Relaxed structures from a DFT study of the reaction O-H* + Si2Cl6 → O-Si(SiCl3)Cl2* + HCl (first ligand exchange; SiCl3 = trichlorosilyl) on hydroxylated β-Ga2O3(010), with 5.8 terminal OH and 5.8 bridging OH per nm²

They can include metastable forms and reference structures, such as a clean host or a free molecule. Learned potentials proposed many of the starting structures, and made any amorphous part.

A slab (Cl6Ga48H32O88Si2), relaxed in r2SCAN+rVV10 with the first 64 atoms held:
176
Lattice="11.595 0 0 -2.9132 11.8541 0 0 0 30" pbc="T T F"
H 0.086 2.013 6
H 5.876 2.017 6.003
H 3.481 5.823 6.08
H 9.279 5.826 6.08
H 0.776 6.104 6.14
H 6.575 6.106 6.142
H 3.143 9.469 6.338
H 8.938 9.467 6.337
O 2.661 6.245 6.365
O 8.458 6.245 6.366
O -0.102 5.953 6.536
O 5.697 5.956 6.537
O 2.764 10.25 6.752
O 8.56 10.249 6.75
O -0.211 1.915 6.909
O 5.583 1.913 6.912
H -0.789 7.461 7.335
H 5.008 7.463 7.335
H 4.661 0.448 7.402
H 10.461 0.448 7.402
H -1.98 11.414 7.382
H 3.818 11.414 7.382
H 4.384 3.201 7.571
H 10.173 3.206 7.567
Ga 0.117 4.928 8.009
Ga 5.914 4.929 8.009
Ga 2.827 6.977 7.999
Ga 8.624 6.977 8
O 1.466 0.061 8.066
O 7.263 0.061 8.067
O -1.32 7.886 8.054
O 4.477 7.888 8.054
O 1.3 11.826 8.139
O 7.098 11.827 8.137
O 1.547 3.789 8.156
O 7.344 3.789 8.156
O 4.306 3.982 8.152
O 10.102 3.982 8.155
O 1.374 8.075 8.207
O 7.172 8.075 8.207
Ga 1.709 9.922 8.244
Ga 7.506 9.922 8.243
Ga 1.116 1.959 8.26
Ga 6.912 1.959 8.261
Ga 2.921 4.041 9.534
Ga 8.717 4.042 9.535
Ga 4.236 1.048 9.645
Ga 10.034 1.049 9.644
O 2.686 2.036 9.598
O 8.483 2.036 9.598
O 0.06 5.902 9.586
O 5.857 5.903 9.587
O 2.857 5.961 9.554
O 8.654 5.961 9.555
Ga -0.029 7.827 9.558
Ga 5.768 7.827 9.558
O 0.17 9.835 9.603
O 5.967 9.835 9.604
Ga -1.381 10.825 9.586
Ga 4.416 10.825 9.586
O 2.834 9.941 9.747
O 8.632 9.941 9.747
O 0.026 1.931 9.768
O 5.823 1.93 9.769
O 4.151 3.976 11.049
O -1.294 7.887 11.042
O 4.51 7.88 11.037
O 1.54 3.846 11.133
O 7.339 3.851 11.135
O 9.945 3.987 11.053
Ga -0.034 4.844 11.074
Ga 5.76 4.845 11.085
Ga 2.899 7.012 11.059
Ga 8.697 7.003 11.073
O 1.327 8.017 11.142
O 7.129 8.013 11.138
O -1.399 11.821 11.147
O 4.272 0.042 11.184
O 10.071 0.051 11.191
Ga 1.328 1.877 11.216
Ga 7.128 1.871 11.219
Ga 1.548 9.989 11.211
Ga 7.342 9.994 11.207
O 4.393 11.814 11.158
Ga 2.991 4.04 12.571
Ga 8.773 4.057 12.568
O 0.044 5.911 12.577
O 5.847 5.889 12.601
O 2.808 5.956 12.561
O 8.619 5.976 12.6
Ga -0.136 7.826 12.573
Ga 5.681 7.804 12.562
O 5.892 9.802 12.644
Ga 4.356 1.054 12.723
Ga 10.147 1.064 12.739
O 0.174 1.91 12.74
O 5.965 1.924 12.745
O 2.781 2.049 12.658
O 8.57 2.062 12.66
O 0.088 9.805 12.659
O 2.703 9.943 12.738
O 8.505 9.945 12.742
Ga -1.48 10.817 12.689
Ga 4.318 10.808 12.714
O 4.281 4.015 14.018
O 10.073 4.008 14.006
O -1.414 7.866 14.041
O 4.374 7.854 13.985
O 1.63 3.902 14.144
Ga 0.074 4.879 14.086
Ga 2.796 6.954 14.09
Ga 8.592 6.975 14.147
Ga 1.421 1.917 14.248
Ga 7.215 1.895 14.241
O 7.432 3.926 14.177
Ga 5.865 4.904 14.157
O 7.024 7.944 14.158
O 1.248 7.956 14.175
Ga 1.469 9.952 14.248
Ga 7.22 9.955 14.212
O 4.296 0.024 14.257
O 10.081 0.034 14.27
O -1.425 11.829 14.255
O 4.379 11.825 14.256
Ga 8.984 4.004 15.525
Ga -0.287 7.824 15.55
Ga 5.44 7.87 15.526
O 0.038 2 15.629
O 5.829 2.057 15.642
O 2.799 2.171 15.625
O 8.586 2.159 15.622
Ga 3.207 4.009 15.556
O 0.072 5.93 15.608
O 2.776 5.887 15.6
O 0.066 9.685 15.62
O 5.858 9.711 15.595
O 8.627 5.902 15.681
O 5.825 5.986 15.683
O 8.54 9.832 15.711
O 2.801 9.91 15.705
Ga -1.426 10.708 15.701
Ga 10.025 1.048 15.826
Ga 4.256 1.07 15.776
Ga 4.428 10.83 15.828
H -0.032 2.783 16.208
H 2.976 9.053 16.17
H -0.38 5.452 16.345
H 3.197 6.386 16.345
H 5.304 5.48 16.384
H 9.137 6.396 16.383
H 8.023 10.249 16.441
H 6.29 2.013 16.506
O 4.055 7.816 16.789
O 10.296 4.035 16.877
O 4.264 4.369 17.02
O -1.334 7.51 17.039
O 10.496 -0.001 17.23
O 7.226 0.165 17.169
H 1.396 11.064 17.225
O 3.962 0.113 17.295
O -1.346 11.449 17.422
H 4.625 3.646 17.547
H -1.582 8.255 17.592
H -0.365 11.822 17.554
H 0.788 0.131 17.669
H 4.275 8.203 17.654
H 9.989 3.985 17.787
H 6.947 11.755 17.953
Cl 6.185 2.26 18.746
Si 7.122 0.199 18.783
Cl 5.187 9.865 18.87
Cl 1.716 9.419 19.093
Cl 8.779 0.925 19.821
Si 2.527 11.051 20.096
Cl 3.848 0.378 20.6
Cl 3.325 10.382 21.844

A slab (Cl6Ga48H32O88Si2), relaxed in r2SCAN+rVV10 with the first 64 atoms held:
176
Lattice="11.595 0 0 -2.9132 11.8541 0 0 0 30" pbc="T T F"
H 0.086 2.013 6
H 5.876 2.017 6.003
H 3.481 5.823 6.08
H 9.279 5.826 6.08
H 0.776 6.104 6.14
H 6.575 6.106 6.142
H 3.143 9.469 6.338
H 8.938 9.467 6.337
O 2.661 6.245 6.366
O 8.458 6.245 6.366
O -0.102 5.953 6.536
O 5.697 5.956 6.538
O 8.56 10.249 6.75
O 2.764 10.25 6.752
O -0.211 1.915 6.909
O 5.583 1.913 6.912
H -0.789 7.461 7.334
H 5.008 7.463 7.335
H 4.661 0.448 7.402
H 10.461 0.448 7.402
H -1.98 11.414 7.382
H 3.818 11.414 7.382
H 4.384 3.201 7.571
H 10.173 3.206 7.567
Ga 0.117 4.928 8.009
Ga 5.914 4.929 8.009
Ga 2.827 6.977 7.999
Ga 8.624 6.977 8
O 1.466 0.061 8.066
O 7.262 0.062 8.067
O -1.32 7.886 8.054
O 4.476 7.888 8.054
O 1.3 11.826 8.138
O 7.098 11.827 8.137
O 1.547 3.789 8.156
O 7.344 3.789 8.156
O 4.306 3.982 8.152
O 10.102 3.982 8.155
O 1.374 8.075 8.206
O 7.172 8.075 8.206
Ga 1.709 9.922 8.244
Ga 7.506 9.922 8.244
Ga 1.116 1.959 8.26
Ga 6.912 1.959 8.261
Ga 2.921 4.041 9.534
Ga 8.717 4.042 9.535
Ga 4.236 1.048 9.644
Ga 10.034 1.049 9.644
O 2.686 2.036 9.598
O 8.483 2.036 9.598
O 0.06 5.902 9.586
O 5.857 5.903 9.587
O 2.857 5.961 9.554
O 8.654 5.961 9.554
Ga -0.03 7.827 9.558
Ga 5.768 7.827 9.558
O 0.17 9.834 9.603
O 5.967 9.835 9.604
Ga -1.381 10.825 9.586
Ga 4.416 10.825 9.586
O 2.834 9.941 9.747
O 8.632 9.941 9.747
O 0.026 1.931 9.768
O 5.823 1.93 9.769
O 4.15 3.981 11.048
O 9.948 3.977 11.045
O -1.295 7.882 11.038
O 4.504 7.879 11.041
O 1.541 3.848 11.133
O 7.339 3.846 11.132
Ga -0.036 4.837 11.067
Ga 5.763 4.839 11.07
Ga 2.897 7.002 11.074
Ga 8.694 7.004 11.071
O 1.33 8.015 11.139
O 7.128 8.015 11.14
O 4.275 0.049 11.189
O 10.074 0.048 11.189
Ga 1.329 1.869 11.221
Ga 7.128 1.866 11.22
Ga 1.55 9.993 11.212
Ga 7.347 9.992 11.214
O -1.402 11.814 11.157
O 4.396 11.812 11.158
Ga 2.983 4.044 12.563
Ga 8.782 4.039 12.559
O 0.047 5.905 12.566
O 5.849 5.903 12.571
O 2.813 5.962 12.594
O 8.613 5.957 12.586
Ga -0.127 7.821 12.561
Ga 5.67 7.819 12.568
O 0.09 9.801 12.646
Ga 4.352 1.066 12.732
Ga 10.152 1.06 12.736
O 0.172 1.923 12.743
O 5.97 1.921 12.742
O 2.776 2.063 12.658
O 8.575 2.056 12.659
O 5.889 9.798 12.65
O 2.707 9.941 12.746
O 8.505 9.94 12.749
Ga -1.478 10.814 12.713
Ga 4.32 10.811 12.714
O 4.291 4.012 14.003
O 10.092 4.005 13.995
O -1.417 7.845 14.016
O 4.384 7.843 14.023
Ga 0.081 4.897 14.085
Ga 5.881 4.892 14.09
Ga 2.799 6.958 14.141
Ga 8.596 6.952 14.129
O 1.635 3.914 14.171
O 7.436 3.907 14.166
O 1.244 7.945 14.163
O 7.045 7.944 14.166
Ga 1.442 9.963 14.23
Ga 7.243 9.954 14.237
O 4.264 0.036 14.255
O 10.066 0.027 14.258
Ga 1.409 1.9 14.259
Ga 7.208 1.892 14.256
O -1.437 11.832 14.26
O 4.363 11.824 14.266
Ga 3.212 3.999 15.519
Ga 9.009 3.985 15.509
Ga 5.495 7.846 15.538
Ga -0.294 7.851 15.52
O 0.02 1.964 15.645
O 5.819 1.974 15.638
O 2.782 2.171 15.631
O 8.579 2.159 15.632
O 0.098 5.959 15.609
O 5.904 5.95 15.614
O 0.035 9.698 15.573
O 5.84 9.691 15.587
O 2.85 5.891 15.68
O 8.649 5.877 15.664
O 2.738 9.89 15.736
Ga 4.21 1.031 15.821
Ga 10.007 1.019 15.825
O 8.548 9.889 15.758
Ga -1.399 10.816 15.811
Ga 4.391 10.795 15.811
H -0.039 2.741 16.232
H 5.776 2.741 16.237
H -0.355 5.448 16.324
H 5.446 5.461 16.339
H 9.18 6.376 16.347
H 3.375 6.4 16.367
H 2.205 10.299 16.458
H 8.009 10.319 16.468
O 10.343 4.034 16.846
O 4.53 4.047 16.875
O 4.435 7.512 17.026
O -1.405 7.577 17.01
H -1.969 8.351 17.136
O 4.438 0.003 17.286
O 7.319 11.832 17.283
O 4.557 11.526 17.443
O -1.222 11.593 17.42
H 4.061 8.286 17.456
H 6.648 0.085 17.735
H 0.869 0.153 17.709
H 0.648 11.726 17.691
H 6.444 11.679 17.685
H 4.224 4.075 17.785
H 10.058 4.142 17.758
Cl 0.9 9.021 18.796
Cl 0.75 5.686 18.879
Cl 8.475 5.811 19.173
Cl 8.529 9.157 19.241
Si 0.126 7.415 19.771
Si 9.37 7.46 19.996
Cl 0.906 7.424 21.657
Cl 8.937 7.415 21.987

A slab (Cl5Ga48H31O88Si2), relaxed in r2SCAN+rVV10 with the first 64 atoms held:
174
Lattice="11.595 0 0 -2.9132 11.8541 0 0 0 30" pbc="T T F"
H 0.086 2.013 6
H 5.876 2.017 6.003
H 3.481 5.823 6.08
H 9.279 5.826 6.08
H 0.776 6.104 6.14
H 6.575 6.106 6.142
H 3.143 9.469 6.338
H 8.938 9.467 6.337
O 2.661 6.245 6.365
O 8.458 6.245 6.366
O -0.102 5.953 6.536
O 5.697 5.956 6.537
O 2.764 10.25 6.752
O 8.56 10.249 6.75
O -0.211 1.915 6.909
O 5.583 1.913 6.912
H -0.789 7.461 7.335
H 5.008 7.463 7.335
H 4.661 0.448 7.402
H 10.461 0.448 7.402
H -1.98 11.414 7.382
H 3.818 11.414 7.382
H 4.384 3.201 7.571
H 10.173 3.206 7.567
Ga 0.117 4.928 8.009
Ga 5.914 4.929 8.009
Ga 2.827 6.977 7.999
Ga 8.624 6.977 8
O 1.466 0.061 8.066
O 7.263 0.061 8.067
O -1.32 7.886 8.054
O 4.477 7.888 8.054
O 1.3 11.826 8.139
O 7.098 11.827 8.137
O 1.547 3.789 8.156
O 7.344 3.789 8.156
O 4.306 3.982 8.152
O 10.102 3.982 8.155
O 1.374 8.075 8.207
O 7.172 8.075 8.207
Ga 1.709 9.922 8.244
Ga 7.506 9.922 8.243
Ga 1.116 1.959 8.26
Ga 6.912 1.959 8.261
Ga 2.921 4.041 9.534
Ga 8.717 4.042 9.535
Ga 4.236 1.048 9.645
Ga 10.034 1.049 9.644
O 2.686 2.036 9.598
O 8.483 2.036 9.598
O 0.06 5.902 9.586
O 5.857 5.903 9.587
O 2.857 5.961 9.554
O 8.654 5.961 9.555
Ga -0.029 7.827 9.558
Ga 5.768 7.827 9.558
O 0.17 9.835 9.603
O 5.967 9.835 9.604
Ga -1.381 10.825 9.586
Ga 4.416 10.825 9.586
O 2.834 9.941 9.747
O 8.632 9.941 9.747
O 0.026 1.931 9.768
O 5.823 1.93 9.769
O 4.15 3.983 11.05
O 9.946 3.978 11.049
O -1.292 7.88 11.04
O 4.505 7.878 11.045
O 7.337 3.849 11.132
O 1.544 3.851 11.137
Ga -0.036 4.838 11.071
Ga 5.762 4.844 11.075
Ga 2.896 7.001 11.07
Ga 8.697 7.003 11.072
O 1.329 8.011 11.136
O 7.128 8.011 11.139
O 4.277 0.047 11.188
O 10.073 0.049 11.188
Ga 1.33 1.871 11.221
Ga 7.126 1.871 11.218
Ga 1.548 9.99 11.21
Ga 7.346 9.993 11.211
O -1.402 11.816 11.156
O 4.393 11.815 11.154
Ga 2.987 4.046 12.568
Ga 8.779 4.045 12.565
O 0.05 5.897 12.575
O 5.84 5.898 12.586
O 2.823 5.969 12.597
O 8.611 5.962 12.589
Ga -0.127 7.816 12.567
Ga 5.675 7.814 12.566
O 0.088 9.805 12.642
O 5.893 9.795 12.642
Ga 4.349 1.063 12.73
Ga 10.156 1.072 12.728
O 0.178 1.928 12.746
O 5.963 1.929 12.748
O 2.775 2.06 12.656
O 8.572 2.058 12.65
O 2.708 9.927 12.74
O 8.504 9.944 12.743
Ga -1.48 10.817 12.713
Ga 4.32 10.802 12.701
O 4.284 3.987 14.01
O 10.08 4.009 14.01
O -1.419 7.851 14.015
O 4.397 7.864 14.047
Ga 0.077 4.888 14.097
Ga 5.871 4.868 14.103
Ga 2.8 7.002 14.117
Ga 8.602 6.952 14.136
O 1.229 7.952 14.145
Ga 7.214 1.888 14.236
O 1.636 3.905 14.187
O 7.436 3.905 14.155
O 7.049 7.944 14.167
Ga 1.43 9.958 14.221
Ga 7.244 9.978 14.226
O 4.376 11.813 14.244
O 4.278 0.031 14.25
O 10.074 0.047 14.251
Ga 1.428 1.892 14.263
O -1.427 11.827 14.266
Ga 3.191 3.999 15.53
Ga 8.986 3.998 15.524
Ga 5.56 7.843 15.514
Ga -0.318 7.852 15.537
O 2.83 2.152 15.623
O 8.576 2.16 15.621
O 2.819 5.926 15.632
O 5.861 5.932 15.618
O 0.089 5.956 15.612
O 0.041 9.694 15.587
O 5.843 9.707 15.572
O 0.04 1.97 15.65
O 5.892 1.963 15.736
O 8.627 5.891 15.675
O 2.744 9.846 15.713
O 8.542 9.893 15.722
Ga 4.255 1.016 15.823
Ga 10.017 1.039 15.818
Ga -1.405 10.804 15.817
Ga 4.376 10.776 15.789
H -0.008 2.738 16.248
H 5.353 5.442 16.323
H -0.373 5.468 16.337
H 3.271 6.334 16.391
H 9.149 6.401 16.367
H 6.456 1.619 16.461
H 2.205 10.19 16.459
H 8.005 10.258 16.462
O 10.306 4.041 16.873
O 4.247 4.349 17.009
O -1.386 7.51 17.013
O 4.642 7.678 17.149
O 10.22 0.011 17.283
O 1.518 11.843 17.299
O 4.405 11.807 17.28
H 4.629 3.584 17.449
H -1.773 8.272 17.454
O -1.242 11.528 17.45
H 0.852 0.09 17.746
H 0.635 11.708 17.689
H 6.449 11.722 17.712
H 10 4.099 17.782
H 3.591 11.683 17.788
Si 5.221 7.784 18.629
Cl 7.059 8.734 18.622
Cl 7.032 4.62 18.689
Si 5.722 5.798 19.773
Cl 3.937 8.835 19.822
Cl 4.095 4.682 20.275
Cl 6.685 6.317 21.494

A slab (Cl5Ga48H31O88Si2), relaxed in r2SCAN+rVV10 with the first 64 atoms held:
174
Lattice="11.595 0 0 -2.9132 11.8541 0 0 0 30" pbc="T T F"
H 0.086 2.013 6
H 5.876 2.017 6.003
H 3.481 5.823 6.08
H 9.279 5.826 6.08
H 0.776 6.104 6.14
H 6.575 6.106 6.142
H 3.143 9.469 6.338
H 8.938 9.467 6.337
O 2.661 6.245 6.365
O 8.458 6.245 6.366
O -0.102 5.953 6.536
O 5.697 5.956 6.537
O 2.764 10.25 6.752
O 8.56 10.249 6.75
O -0.211 1.915 6.909
O 5.583 1.913 6.912
H -0.789 7.461 7.335
H 5.008 7.463 7.335
H 4.661 0.448 7.402
H 10.461 0.448 7.402
H -1.98 11.414 7.382
H 3.818 11.414 7.382
H 4.384 3.201 7.571
H 10.173 3.206 7.567
Ga 0.117 4.928 8.009
Ga 5.914 4.929 8.009
Ga 2.827 6.977 7.999
Ga 8.624 6.977 8
O 1.466 0.061 8.066
O 7.263 0.061 8.067
O -1.32 7.886 8.054
O 4.477 7.888 8.054
O 1.3 11.826 8.139
O 7.098 11.827 8.137
O 1.547 3.789 8.156
O 7.344 3.789 8.156
O 4.306 3.982 8.152
O 10.102 3.982 8.155
O 1.374 8.075 8.207
O 7.172 8.075 8.207
Ga 1.709 9.922 8.244
Ga 7.506 9.922 8.243
Ga 1.116 1.959 8.26
Ga 6.912 1.959 8.261
Ga 2.921 4.041 9.534
Ga 8.717 4.042 9.535
Ga 4.236 1.048 9.645
Ga 10.034 1.049 9.644
O 2.686 2.036 9.598
O 8.483 2.036 9.598
O 0.06 5.902 9.586
O 5.857 5.903 9.587
O 2.857 5.961 9.554
O 8.654 5.961 9.555
Ga -0.029 7.827 9.558
Ga 5.768 7.827 9.558
O 0.17 9.835 9.603
O 5.967 9.835 9.604
Ga -1.381 10.825 9.586
Ga 4.416 10.825 9.586
O 2.834 9.941 9.747
O 8.632 9.941 9.747
O 0.026 1.931 9.768
O 5.823 1.93 9.769
O 4.15 3.979 11.046
O 9.947 3.979 11.048
O -1.293 7.88 11.04
O 4.503 7.883 11.041
O 1.541 3.847 11.133
O 7.338 3.847 11.134
Ga -0.036 4.838 11.069
Ga 5.762 4.837 11.067
Ga 2.896 7.004 11.069
Ga 8.695 7.003 11.072
O 1.33 8.015 11.138
O 7.127 8.016 11.138
O 4.277 0.049 11.19
O 10.072 0.049 11.189
Ga 1.33 1.867 11.22
Ga 7.127 1.867 11.222
Ga 1.55 9.993 11.214
Ga 7.347 9.995 11.211
O -1.401 11.813 11.157
O 4.397 11.812 11.158
Ga 2.982 4.041 12.558
Ga 8.781 4.04 12.564
O 0.053 5.902 12.569
O 5.843 5.907 12.566
O 2.819 5.962 12.589
O 8.61 5.959 12.589
Ga -0.126 7.819 12.566
Ga 5.672 7.822 12.56
O 0.091 9.8 12.648
Ga 4.354 1.063 12.736
Ga 10.151 1.064 12.735
O 0.174 1.92 12.743
O 5.974 1.917 12.747
O 2.777 2.058 12.658
O 8.574 2.059 12.659
O 5.887 9.798 12.653
O 2.708 9.935 12.747
O 8.504 9.943 12.743
Ga -1.476 10.813 12.714
Ga 4.318 10.815 12.717
O 4.295 4.01 13.993
O 10.089 4.014 14.002
O -1.413 7.847 14.018
O 4.384 7.843 14.039
Ga 0.085 4.891 14.089
Ga 5.884 4.892 14.08
Ga 2.793 6.967 14.124
Ga 8.604 6.953 14.134
O 1.641 3.905 14.167
O 7.435 3.912 14.168
O 1.241 7.945 14.159
O 7.047 7.941 14.155
Ga 1.443 9.96 14.235
Ga 7.246 9.967 14.229
O 4.264 0.03 14.256
O 10.061 0.035 14.259
Ga 1.409 1.89 14.26
Ga 7.21 1.887 14.265
O -1.435 11.823 14.267
O 4.366 11.816 14.27
Ga 3.218 3.971 15.506
Ga 9.011 4 15.521
Ga -0.307 7.849 15.537
Ga 5.533 7.848 15.508
O 0.017 1.976 15.635
O 5.811 1.973 15.634
O 2.786 2.153 15.635
O 8.582 2.173 15.629
O 0.108 5.953 15.608
O 5.892 5.961 15.608
O 0.043 9.69 15.589
O 5.85 9.683 15.595
O 2.838 5.872 15.651
O 8.647 5.891 15.673
O 2.745 9.879 15.728
O 8.543 9.881 15.725
Ga 4.215 1.01 15.832
Ga 10.003 1.029 15.829
Ga -1.405 10.796 15.815
Ga 4.39 10.781 15.821
H -0.021 2.74 16.238
H 5.779 2.734 16.24
H 5.435 5.438 16.318
H -0.35 5.464 16.334
H 3.333 6.334 16.357
H 9.175 6.401 16.362
H 2.218 10.24 16.477
H 8.011 10.279 16.453
O 4.545 4.069 16.85
O 10.329 4.051 16.875
O -1.367 7.497 17.018
O 4.453 7.641 17.055
O 1.532 11.844 17.298
O 7.351 11.852 17.286
O -1.249 11.528 17.447
O 4.608 11.637 17.382
H -1.756 8.256 17.464
H 0.834 0.079 17.73
H 6.681 0.114 17.724
H 0.663 11.689 17.708
H 6.483 11.698 17.699
H 10.024 4.105 17.785
H 4.245 4.153 17.76
Si 4.379 7.656 18.643
Cl 7.329 5.709 18.878
Cl 7.672 9.015 18.986
Cl 3.3 6.006 19.287
Cl 3.424 9.283 19.406
Si 6.499 7.45 19.588
Cl 6.466 7.382 21.618

A slab (Cl5Ga48H31O88Si2), relaxed in r2SCAN+rVV10 with the first 64 atoms held:
174
Lattice="11.595 0 0 -2.9132 11.8541 0 0 0 30" pbc="T T F"
H 0.086 2.013 6
H 5.876 2.017 6.003
H 3.481 5.823 6.08
H 9.279 5.826 6.08
H 0.776 6.104 6.14
H 6.575 6.106 6.142
H 3.143 9.469 6.338
H 8.938 9.467 6.337
O 2.661 6.245 6.365
O 8.458 6.245 6.366
O -0.102 5.953 6.536
O 5.697 5.956 6.537
O 2.764 10.25 6.752
O 8.56 10.249 6.75
O -0.211 1.915 6.909
O 5.583 1.913 6.912
H -0.789 7.461 7.335
H 5.008 7.463 7.335
H 4.661 0.448 7.402
H 10.461 0.448 7.402
H -1.98 11.414 7.382
H 3.818 11.414 7.382
H 4.384 3.201 7.571
H 10.173 3.206 7.567
Ga 0.117 4.928 8.009
Ga 5.914 4.929 8.009
Ga 2.827 6.977 7.999
Ga 8.624 6.977 8
O 1.466 0.061 8.066
O 7.263 0.061 8.067
O -1.32 7.886 8.054
O 4.477 7.888 8.054
O 1.3 11.826 8.139
O 7.098 11.827 8.137
O 1.547 3.789 8.156
O 7.344 3.789 8.156
O 4.306 3.982 8.152
O 10.102 3.982 8.155
O 1.374 8.075 8.207
O 7.172 8.075 8.207
Ga 1.709 9.922 8.244
Ga 7.506 9.922 8.243
Ga 1.116 1.959 8.26
Ga 6.912 1.959 8.261
Ga 2.921 4.041 9.534
Ga 8.717 4.042 9.535
Ga 4.236 1.048 9.645
Ga 10.034 1.049 9.644
O 2.686 2.036 9.598
O 8.483 2.036 9.598
O 0.06 5.902 9.586
O 5.857 5.903 9.587
O 2.857 5.961 9.554
O 8.654 5.961 9.555
Ga -0.029 7.827 9.558
Ga 5.768 7.827 9.558
O 0.17 9.835 9.603
O 5.967 9.835 9.604
Ga -1.381 10.825 9.586
Ga 4.416 10.825 9.586
O 2.834 9.941 9.747
O 8.632 9.941 9.747
O 0.026 1.931 9.768
O 5.823 1.93 9.769
O 4.149 3.98 11.047
O 9.946 3.978 11.049
O -1.293 7.88 11.041
O 4.503 7.881 11.042
O 1.541 3.849 11.134
O 7.338 3.847 11.133
Ga -0.038 4.838 11.069
Ga 5.762 4.838 11.068
Ga 2.895 7.005 11.068
Ga 8.696 7.003 11.073
O 1.329 8.015 11.137
O 7.128 8.014 11.139
O 4.275 0.049 11.19
O 10.073 0.049 11.188
Ga 1.33 1.868 11.22
Ga 7.127 1.867 11.221
Ga 1.55 9.993 11.212
Ga 7.346 9.994 11.212
O -1.402 11.813 11.157
O 4.397 11.812 11.158
Ga 2.98 4.043 12.558
Ga 8.778 4.04 12.565
O 0.051 5.902 12.569
O 5.843 5.904 12.569
O 2.819 5.965 12.59
O 8.612 5.959 12.59
Ga -0.127 7.819 12.567
Ga 5.673 7.82 12.56
O 0.09 9.801 12.647
O 5.889 9.796 12.65
Ga 4.352 1.066 12.734
Ga 10.15 1.066 12.733
O 0.172 1.922 12.743
O 5.971 1.921 12.744
O 2.774 2.06 12.658
O 8.573 2.059 12.658
O 2.709 9.932 12.743
O 8.505 9.942 12.745
Ga -1.478 10.814 12.715
Ga 4.319 10.813 12.717
O 4.285 4.008 13.996
O 10.089 4.014 14.003
O -1.412 7.843 14.023
O 4.396 7.843 14.042
Ga 0.081 4.898 14.092
Ga 5.878 4.882 14.081
Ga 8.607 6.946 14.14
Ga 2.798 6.98 14.121
O 1.634 3.908 14.173
O 7.436 3.91 14.165
O 1.238 7.946 14.154
O 7.055 7.941 14.161
Ga 1.438 9.961 14.228
Ga 7.248 9.971 14.231
O 4.264 0.031 14.253
O 10.06 0.038 14.255
Ga 1.402 1.888 14.262
Ga 7.208 1.886 14.263
O -1.438 11.822 14.268
O 4.361 11.817 14.269
Ga 3.199 3.975 15.506
Ga 9.012 3.995 15.522
Ga 5.557 7.849 15.506
Ga -0.303 7.851 15.543
O 0.013 1.962 15.646
O 5.803 1.985 15.623
O 2.776 2.151 15.63
O 8.577 2.17 15.632
O 2.848 5.888 15.646
O 5.893 5.947 15.606
O 0.111 5.958 15.614
O 0.042 9.693 15.588
O 5.85 9.693 15.581
O 8.644 5.884 15.682
O 2.749 9.852 15.705
O 8.535 9.893 15.742
Ga 4.211 1.017 15.825
Ga 9.995 1.021 15.829
Ga -1.407 10.797 15.819
Ga 4.384 10.776 15.819
H -0.04 2.738 16.234
H 5.774 2.742 16.234
H 5.442 5.443 16.329
H -0.337 5.467 16.345
H 3.355 6.331 16.353
H 9.173 6.4 16.365
H 2.223 10.173 16.469
H 8 10.308 16.462
O 10.34 4.045 16.869
O 4.506 4.07 16.859
O -1.389 7.506 17.009
O 4.548 7.653 17.089
O 4.442 0.015 17.301
O 7.31 11.832 17.284
O 4.532 11.617 17.393
H -1.749 8.276 17.459
O -1.236 11.521 17.454
H 6.589 0.09 17.699
H 0.658 11.722 17.71
H 6.439 11.681 17.693
H 0.853 0.071 17.752
H 4.214 4.073 17.775
H 10.045 4.062 17.783
Si 4.704 7.61 18.672
Cl 1.335 8.809 18.78
Cl 1.828 5.531 18.902
Cl 5.802 5.969 19.284
Si 2.553 7.356 19.535
Cl 5.624 9.244 19.465
Cl 2.489 7.401 21.565
